Relaxed structures from a DFT study of In on Mo's site at the 1/2⟨111⟩ 71° mixed dislocation in Mo (Im-3m)

They can include metastable forms and reference structures, such as a clean host or a free molecule. Learned potentials proposed many of the starting structures, and made any amorphous part.

The defect in the dipole's cell (InMo608), relaxed in PBEsol with the first 417 atoms held:
609
Lattice="37.2058 0 -0.4518 1.2365 31.0146 0.4354 0 0 8.1315" pbc="T T T"
Mo 36.503 13.11 -0.17
Mo 32.739 15.192 -0.154
Mo 36.82 4.25 -0.085
Mo 21.181 4.267 -0.144
Mo 25.13 6.333 -0.12
Mo 32.86 6.316 -0.112
Mo 17.371 6.608 -0.111
Mo 28.992 8.49 -0.117
Mo 36.648 8.634 -0.127
Mo 21.357 8.67 -0.1
Mo 32.789 10.741 -0.128
Mo 25.204 10.775 -0.101
Mo 28.992 12.929 -0.115
Mo 21.506 13.174 -0.055
Mo 25.257 15.262 -0.067
Mo 13.905 9.036 0.001
Mo 17.725 11.089 -0.047
Mo 14.124 13.567 0.037
Mo 17.855 15.637 0.018
Mo 21.602 17.72 0.013
Mo 10.41 11.468 0.111
Mo 10.399 15.875 0.106
Mo 6.924 9.01 0.228
Mo 6.688 13.537 0.182
Mo 2.95 15.581 0.2
Mo 3.434 6.584 0.337
Mo 3.089 11.046 0.273
Mo 3.693 2.279 0.429
Mo 7.634 4.643 0.438
Mo 7.77 0.3 0.521
Mo 15.705 0.194 0.643
Mo 11.747 2.535 0.604
Mo 19.779 2.158 0.719
Mo 15.888 4.507 0.737
Mo 11.963 6.821 0.708
Mo 35.222 15.301 0.719
Mo 27.705 6.286 0.785
Mo 35.445 6.386 0.794
Mo 19.969 6.503 0.786
Mo 31.546 8.502 0.784
Mo 23.896 8.584 0.795
Mo 16.336 8.886 0.841
Mo 27.727 10.72 0.792
Mo 35.31 10.815 0.764
Mo 20.198 10.967 0.831
Mo 31.505 12.939 0.774
Mo 23.987 13.062 0.827
Mo 27.742 15.172 0.808
Mo 16.582 13.432 0.902
Mo 20.321 15.509 0.894
Mo 5.072 28.987 0.946
Mo 9.275 9.206 1.041
Mo 12.848 11.391 0.952
Mo 9.16 13.642 1.036
Mo 12.898 15.846 0.98
Mo 16.654 17.957 0.961
Mo 9.136 18.08 1.014
Mo 20.443 20.052 0.958
Mo 5.331 20.204 1.024
Mo 12.914 20.298 0.997
Mo 16.745 22.435 0.993
Mo 9.094 22.517 1.004
Mo 5.196 24.632 0.994
Mo 12.935 24.733 1.003
Mo 16.847 26.849 1.021
Mo 9.049 26.926 0.991
Mo 12.955 29.146 1.013
Mo 5.542 11.198 1.137
Mo 5.418 15.718 1.07
Mo 1.664 17.777 1.082
Mo 6.079 6.699 1.244
Mo 1.978 8.735 1.219
Mo 1.771 13.242 1.159
Mo 2.253 4.361 1.279
Mo 2.436 0.066 1.365
Mo 6.379 2.417 1.367
Mo 10.411 0.344 1.469
Mo 10.405 4.759 1.465
Mo 18.37 0.067 1.57
Mo 14.434 2.425 1.569
Mo 37.691 15.438 1.589
Mo 18.549 4.379 1.656
Mo 30.28 6.28 1.691
Mo 22.553 6.41 1.687
Mo 14.726 6.717 1.691
Mo 26.442 8.519 1.693
Mo 34.1 8.553 1.686
Mo 18.83 8.77 1.719
Mo 30.258 10.707 1.687
Mo 22.694 10.862 1.719
Mo 26.483 12.975 1.71
Mo 34.012 13.005 1.66
Mo 30.241 15.144 1.683
Mo 15.277 11.234 1.798
Mo 19.039 13.299 1.776
Mo 22.786 15.382 1.77
Mo 19.135 17.845 1.843
Mo 11.562 9.219 1.891
Mo 11.65 13.653 1.893
Mo 7.902 15.827 1.942
Mo 15.384 15.757 1.855
Mo 11.649 18.09 1.903
Mo 15.437 20.244 1.889
Mo 7.852 20.278 1.916
Mo 19.283 22.349 1.888
Mo 3.993 22.384 1.915
Mo 11.648 22.529 1.905
Mo 7.78 24.703 1.9
Mo 15.511 24.686 1.909
Mo 11.648 26.949 1.905
Mo 7.714 29.086 1.871
Mo 15.577 29.082 1.937
Mo 7.973 11.368 1.982
Mo 4.231 13.387 2.03
Mo 4.138 17.908 1.959
Mo 0.83 6.478 2.149
Mo 4.482 8.855 2.097
Mo 0.609 10.919 2.105
Mo 1.02 2.149 2.216
Mo 4.919 4.491 2.198
Mo 8.834 6.815 2.218
Mo 5.109 0.192 2.293
Mo 9.07 2.532 2.331
Mo 13.05 0.301 2.416
Mo 17.114 2.289 2.507
Mo 13.177 4.653 2.495
Mo 36.503 13.11 2.54
Mo 36.82 4.25 2.625
Mo 21.181 4.267 2.567
Mo 25.13 6.333 2.59
Mo 32.86 6.316 2.599
Mo 17.371 6.608 2.6
Mo 28.992 8.49 2.594
Mo 36.648 8.634 2.584
Mo 21.357 8.67 2.61
Mo 32.789 10.741 2.583
Mo 25.204 10.775 2.61
Mo 28.992 12.929 2.596
Mo 32.739 15.192 2.556
Mo 25.257 15.262 2.644
Mo 13.905 9.036 2.712
Mo 17.725 11.089 2.663
Mo 21.506 13.174 2.656
Mo 14.124 13.567 2.748
Mo 17.855 15.637 2.729
Mo 21.602 17.72 2.723
Mo 10.41 11.467 2.822
Mo 10.399 15.875 2.816
Mo 6.629 18.014 2.839
Mo 14.158 18.044 2.789
Mo 2.826 20.1 2.846
Mo 17.947 20.157 2.78
Mo 10.383 20.311 2.812
Mo 6.541 22.465 2.813
Mo 14.199 22.5 2.805
Mo 18.088 24.609 2.811
Mo 10.36 24.739 2.807
Mo 6.441 26.862 2.786
Mo 14.244 26.919 2.819
Mo 10.339 29.147 2.796
Mo 6.924 9.01 2.939
Mo 6.688 13.537 2.893
Mo 2.95 15.581 2.911
Mo 18.212 28.98 2.86
Mo 3.434 6.584 3.047
Mo 3.089 11.046 2.983
Mo 3.693 2.279 3.139
Mo 7.634 4.643 3.148
Mo 7.77 0.3 3.232
Mo 11.747 2.535 3.315
Mo 15.705 0.194 3.353
Mo 19.779 2.158 3.43
Mo 15.888 4.507 3.448
Mo 11.963 6.821 3.419
Mo 35.222 15.301 3.429
Mo 27.705 6.286 3.495
Mo 35.445 6.386 3.505
Mo 19.969 6.503 3.497
Mo 31.546 8.502 3.495
Mo 23.896 8.584 3.505
Mo 27.727 10.72 3.502
Mo 35.31 10.815 3.475
Mo 20.198 10.967 3.542
Mo 31.505 12.939 3.485
Mo 23.987 13.062 3.537
Mo 27.742 15.172 3.518
Mo 16.336 8.886 3.552
Mo 16.582 13.432 3.612
Mo 20.321 15.509 3.605
Mo 12.848 11.391 3.662
Mo 9.16 13.642 3.746
Mo 12.898 15.846 3.691
Mo 16.654 17.957 3.672
Mo 9.136 18.08 3.725
Mo 20.443 20.052 3.668
Mo 5.331 20.204 3.735
Mo 12.914 20.298 3.707
Mo 16.745 22.435 3.704
Mo 9.094 22.517 3.714
Mo 5.196 24.632 3.704
Mo 12.935 24.733 3.714
Mo 16.847 26.849 3.732
Mo 9.049 26.926 3.701
Mo 5.072 28.987 3.657
Mo 12.955 29.146 3.724
Mo 9.274 9.205 3.752
Mo 5.542 11.198 3.848
Mo 5.418 15.718 3.78
Mo 1.664 17.777 3.792
Mo 1.978 8.735 3.929
Mo 1.771 13.242 3.869
Mo 2.253 4.361 3.99
Mo 6.079 6.699 3.954
Mo 2.436 0.066 4.075
Mo 6.379 2.417 4.078
Mo 10.411 0.344 4.179
Mo 10.405 4.759 4.176
Mo 18.37 0.067 4.28
Mo 14.434 2.425 4.279
Mo 37.691 15.438 4.299
Mo 18.549 4.379 4.367
Mo 30.28 6.28 4.402
Mo 22.553 6.41 4.398
Mo 14.726 6.717 4.402
Mo 26.442 8.519 4.404
Mo 34.1 8.553 4.396
Mo 18.83 8.77 4.429
Mo 30.258 10.707 4.397
Mo 22.694 10.862 4.429
Mo 26.483 12.975 4.42
Mo 34.012 13.005 4.37
Mo 30.241 15.144 4.393
Mo 15.277 11.234 4.509
Mo 19.039 13.299 4.487
Mo 22.786 15.382 4.48
Mo 11.562 9.219 4.602
Mo 11.65 13.653 4.603
Mo 15.384 15.757 4.565
Mo 19.135 17.845 4.553
Mo 11.649 18.09 4.613
Mo 15.437 20.244 4.6
Mo 7.852 20.278 4.627
Mo 19.283 22.349 4.599
Mo 3.993 22.384 4.626
Mo 11.648 22.529 4.616
Mo 7.78 24.703 4.61
Mo 15.511 24.686 4.619
Mo 11.648 26.949 4.616
Mo 7.714 29.086 4.581
Mo 15.577 29.082 4.647
Mo 7.973 11.368 4.693
Mo 4.231 13.387 4.741
Mo 7.902 15.827 4.653
Mo 4.138 17.908 4.669
Mo 4.482 8.855 4.808
Mo 0.609 10.919 4.816
Mo 1.02 2.149 4.926
Mo 4.919 4.491 4.909
Mo 0.83 6.478 4.86
Mo 8.834 6.815 4.928
Mo 5.109 0.192 5.004
Mo 9.07 2.532 5.041
Mo 13.05 0.301 5.126
Mo 17.114 2.289 5.218
Mo 13.177 4.653 5.205
Mo 36.82 4.25 5.336
Mo 21.181 4.267 5.277
Mo 25.13 6.333 5.301
Mo 32.86 6.316 5.309
Mo 17.371 6.608 5.31
Mo 28.992 8.49 5.304
Mo 36.648 8.634 5.294
Mo 21.357 8.67 5.321
Mo 32.788 10.741 5.293
Mo 25.204 10.775 5.32
Mo 28.992 12.929 5.307
Mo 36.503 13.11 5.251
Mo 32.739 15.192 5.267
Mo 13.905 9.036 5.422
Mo 17.725 11.089 5.374
Mo 21.506 13.174 5.366
Mo 25.257 15.262 5.354
Mo 17.855 15.637 5.439
Mo 21.602 17.721 5.434
Mo 10.41 11.467 5.532
Mo 14.124 13.567 5.459
Mo 10.399 15.875 5.527
Mo 14.158 18.044 5.5
Mo 17.947 20.157 5.49
Mo 10.383 20.311 5.522
Mo 6.541 22.465 5.524
Mo 14.199 22.5 5.516
Mo 18.088 24.609 5.522
Mo 10.36 24.739 5.518
Mo 6.441 26.862 5.497
Mo 14.244 26.919 5.529
Mo 10.339 29.147 5.507
Mo 6.924 9.01 5.649
Mo 6.688 13.537 5.603
Mo 2.95 15.581 5.621
Mo 6.629 18.014 5.55
Mo 2.826 20.1 5.556
Mo 18.212 28.98 5.57
Mo 3.089 11.046 5.694
Mo 3.693 2.279 5.85
Mo 3.434 6.584 5.758
Mo 7.77 0.3 5.942
Mo 7.634 4.642 5.859
Mo 11.747 2.535 6.025
Mo 15.705 0.194 6.064
Mo 19.779 2.158 6.14
Mo 11.963 6.821 6.129
Mo 35.222 15.301 6.14
Mo 15.888 4.507 6.158
Mo 27.705 6.286 6.206
Mo 35.445 6.386 6.215
Mo 19.969 6.503 6.207
Mo 31.546 8.502 6.205
Mo 23.896 8.584 6.216
Mo 27.727 10.72 6.213
Mo 35.31 10.815 6.185
Mo 31.505 12.939 6.195
Mo 23.987 13.062 6.248
Mo 27.742 15.172 6.229
Mo 16.336 8.886 6.262
Mo 20.198 10.967 6.252
Mo 16.582 13.432 6.323
Mo 20.321 15.509 6.315
Mo 12.848 11.39 6.373
Mo 12.898 15.846 6.401
Mo 16.654 17.957 6.382
Mo 9.136 18.08 6.435
Mo 20.443 20.052 6.379
Mo 5.331 20.204 6.445
Mo 12.914 20.298 6.418
Mo 16.745 22.435 6.415
Mo 9.094 22.517 6.425
Mo 5.196 24.632 6.415
Mo 12.935 24.733 6.424
Mo 16.847 26.849 6.442
Mo 9.049 26.926 6.412
Mo 5.072 28.987 6.367
Mo 12.955 29.146 6.434
Mo 9.274 9.206 6.463
Mo 9.16 13.642 6.457
Mo 5.418 15.718 6.491
Mo 1.664 17.777 6.503
Mo 1.978 8.735 6.64
Mo 5.542 11.198 6.558
Mo 1.771 13.242 6.58
Mo 2.253 4.361 6.7
Mo 6.079 6.699 6.665
Mo 2.436 0.066 6.786
Mo 6.379 2.417 6.789
Mo 10.411 0.344 6.89
Mo 10.405 4.758 6.887
Mo 18.37 0.067 6.991
Mo 14.434 2.425 6.99
Mo 37.691 15.438 7.009
Mo 18.549 4.379 7.078
Mo 30.28 6.28 7.113
Mo 22.553 6.41 7.109
Mo 14.726 6.717 7.113
Mo 26.442 8.519 7.115
Mo 34.1 8.553 7.107
Mo 18.83 8.77 7.14
Mo 30.258 10.707 7.108
Mo 22.694 10.862 7.14
Mo 26.483 12.975 7.131
Mo 34.012 13.005 7.081
Mo 30.241 15.144 7.104
Mo 15.277 11.234 7.22
Mo 19.039 13.299 7.198
Mo 22.786 15.382 7.191
Mo 11.562 9.219 7.313
Mo 11.65 13.653 7.314
Mo 15.384 15.757 7.276
Mo 19.135 17.845 7.264
Mo 11.649 18.09 7.324
Mo 15.437 20.244 7.311
Mo 7.852 20.278 7.338
Mo 19.283 22.349 7.31
Mo 3.993 22.384 7.337
Mo 11.648 22.529 7.327
Mo 7.78 24.703 7.321
Mo 15.511 24.686 7.33
Mo 11.648 26.949 7.327
Mo 7.714 29.086 7.292
Mo 7.973 11.368 7.404
Mo 7.902 15.827 7.364
Mo 4.138 17.908 7.38
Mo 15.577 29.082 7.358
Mo 4.482 8.855 7.519
Mo 0.609 10.919 7.527
Mo 4.231 13.387 7.452
Mo 1.02 2.149 7.637
Mo 4.919 4.491 7.62
Mo 0.83 6.478 7.571
Mo 8.834 6.815 7.639
Mo 5.109 0.192 7.715
Mo 13.05 0.301 7.837
Mo 9.07 2.532 7.752
Mo 17.114 2.289 7.929
Mo 13.177 4.653 7.916
Mo 14.158 18.044 8.211
Mo 17.947 20.157 8.201
Mo 10.383 20.311 8.233
Mo 6.541 22.465 8.235
Mo 14.199 22.5 8.227
Mo 18.088 24.609 8.233
Mo 10.36 24.739 8.229
Mo 6.441 26.862 8.208
Mo 14.244 26.919 8.24
Mo 10.339 29.147 8.218
Mo 6.629 18.014 8.261
Mo 2.826 20.1 8.267
Mo 18.212 28.98 8.281
Mo 25.064 1.937 -0.15
Mo 32.925 1.932 -0.082
Mo 28.992 4.069 -0.117
Mo 25.361 19.786 -0.005
Mo 21.803 22.248 0.07
Mo 25.864 24.296 0.094
Mo 22.083 26.644 0.13
Mo 26.187 28.603 0.215
Mo 22.268 30.956 0.217
In 30.232 26.151 0.322
Mo 30.23 30.674 0.319
Mo 34.28 28.61 0.425
Mo 38.208 30.956 0.425
Mo 34.608 24.314 0.547
Mo 35.103 19.819 0.649
Mo 31.373 21.811 0.747
Mo 27.686 1.869 0.774
Mo 35.569 2.034 0.843
Mo 31.59 4.092 0.797
Mo 23.793 4.172 0.766
Mo 31.481 17.374 0.754
Mo 27.792 19.629 0.84
Mo 24.058 17.584 0.886
Mo 24.294 22.13 0.951
Mo 1.465 22.282 1.022
Mo 20.664 24.516 1.003
Mo 1.191 26.661 0.963
Mo 28.419 24.092 1.065
Mo 24.721 26.518 1.055
Mo 20.856 28.864 1.068
Mo 24.931 30.83 1.144
Mo 28.859 28.522 1.211
Mo 32.877 30.72 1.272
Mo 33.071 26.385 1.371
Mo 36.958 28.745 1.36
Mo 37.554 19.971 1.515
Mo 37.223 24.436 1.453
Mo 22.426 2.042 1.637
Mo 33.953 17.481 1.607
Mo 33.73 22 1.552
Mo 30.301 1.869 1.704
Mo 26.397 4.101 1.68
Mo 34.198 4.157 1.713
Mo 30.232 19.55 1.677
Mo 26.517 17.451 1.752
Mo 22.912 19.928 1.837
Mo 26.723 21.973 1.802
Mo 23.249 24.412 1.9
Mo 3.825 26.769 1.873
Mo 19.457 26.753 1.933
Mo 27.432 26.374 2
Mo 23.516 28.737 1.991
Mo 27.584 30.72 2.079
Mo 31.567 28.466 2.159
Mo 35.535 30.831 2.208
Mo 31.865 24.199 2.326
Mo 35.733 26.533 2.303
Mo 36.171 22.161 2.4
Mo 36.411 17.631 2.47
Mo 32.673 19.649 2.514
Mo 25.062 1.941 2.563
Mo 32.926 1.935 2.629
Mo 28.992 4.068 2.594
Mo 28.99 17.365 2.606
Mo 29.082 21.791 2.617
Mo 25.358 19.78 2.706
Mo 2.42 28.872 2.735
Mo 21.805 22.248 2.782
Mo 25.859 24.296 2.818
Mo 2.61 24.541 2.8
Mo 22.078 26.644 2.843
Mo 26.187 28.599 2.929
Mo 22.269 30.955 2.929
Mo 30.234 30.672 3.033
Mo 30.228 26.248 3.123
Mo 34.278 28.612 3.139
Mo 38.207 30.955 3.135
Mo 34.588 24.31 3.263
Mo 35.103 19.818 3.361
Mo 27.684 1.869 3.483
Mo 31.59 4.094 3.507
Mo 23.794 4.17 3.477
Mo 31.481 17.375 3.464
Mo 31.369 21.807 3.452
Mo 35.571 2.034 3.552
Mo 24.06 17.587 3.598
Mo 27.789 19.628 3.551
Mo 24.296 22.13 3.662
Mo 1.462 22.282 3.733
Mo 20.664 24.515 3.714
Mo 1.193 26.662 3.673
Mo 28.619 24.182 3.778
Mo 24.739 26.517 3.758
Mo 20.856 28.865 3.778
Mo 28.878 28.489 3.9
Mo 24.931 30.834 3.852
Mo 32.869 30.708 3.975
Mo 33.045 26.381 4.072
Mo 36.956 28.744 4.07
Mo 37.557 19.97 4.225
Mo 37.225 24.438 4.16
Mo 22.426 2.042 4.35
Mo 33.952 17.48 4.316
Mo 33.722 22.013 4.261
Mo 30.302 1.868 4.415
Mo 26.397 4.101 4.391
Mo 34.198 4.156 4.424
Mo 30.232 19.545 4.389
Mo 26.518 17.451 4.464
Mo 22.912 19.927 4.549
Mo 26.733 21.988 4.51
Mo 23.251 24.415 4.613
Mo 3.825 26.769 4.583
Mo 19.455 26.752 4.644
Mo 27.424 26.371 4.702
Mo 23.518 28.735 4.702
Mo 27.593 30.708 4.795
Mo 31.585 28.492 4.872
Mo 35.536 30.834 4.92
Mo 31.86 24.189 5.001
Mo 35.734 26.532 5.015
Mo 36.169 22.16 5.11
Mo 36.41 17.631 5.18
Mo 32.673 19.649 5.225
Mo 25.064 1.94 5.271
Mo 32.928 1.936 5.336
Mo 28.993 4.068 5.304
Mo 28.991 17.365 5.317
Mo 29.081 21.794 5.325
Mo 25.36 19.785 5.414
Mo 2.421 28.873 5.447
Mo 21.806 22.247 5.491
Mo 25.886 24.292 5.51
Mo 2.612 24.54 5.511
Mo 22.081 26.645 5.551
Mo 26.189 28.605 5.632
Mo 22.269 30.954 5.638
Mo 30.24 26.249 5.652
Mo 30.226 30.672 5.737
Mo 34.28 28.606 5.843
Mo 38.207 30.955 5.845
Mo 34.613 24.315 5.956
Mo 35.105 19.814 6.069
Mo 27.685 1.87 6.194
Mo 31.59 4.093 6.219
Mo 23.795 4.17 6.188
Mo 31.482 17.375 6.175
Mo 31.368 21.804 6.16
Mo 35.571 2.035 6.265
Mo 24.06 17.586 6.308
Mo 27.79 19.627 6.262
Mo 24.294 22.13 6.371
Mo 1.463 22.282 6.442
Mo 20.667 24.516 6.425
Mo 1.195 26.661 6.382
Mo 28.615 24.192 6.451
Mo 24.74 26.519 6.469
Mo 20.856 28.864 6.49
Mo 28.895 28.464 6.611
Mo 24.932 30.831 6.563
Mo 32.878 30.721 6.691
Mo 33.037 26.384 6.774
Mo 36.958 28.746 6.781
Mo 37.556 19.971 6.936
Mo 37.226 24.435 6.872
Mo 33.953 17.48 7.027
Mo 33.733 21.997 6.969
Mo 30.301 1.867 7.124
Mo 22.427 2.041 7.059
Mo 26.397 4.099 7.101
Mo 34.199 4.159 7.134
Mo 30.231 19.55 7.099
Mo 26.517 17.452 7.173
Mo 26.727 21.977 7.22
Mo 22.914 19.928 7.258
Mo 23.253 24.413 7.319
Mo 3.824 26.769 7.294
Mo 27.397 26.374 7.403
Mo 19.456 26.753 7.354
Mo 23.517 28.737 7.412
Mo 27.584 30.72 7.499
Mo 31.603 28.524 7.561
Mo 35.536 30.831 7.628
Mo 32.052 24.103 7.712
Mo 35.752 26.533 7.718
Mo 36.171 22.16 7.821
Mo 36.412 17.628 7.891
Mo 32.671 19.65 7.936
Mo 28.991 17.364 8.028
Mo 29.077 21.796 8.029
Mo 2.612 24.541 8.222
Mo 2.42 28.872 8.157
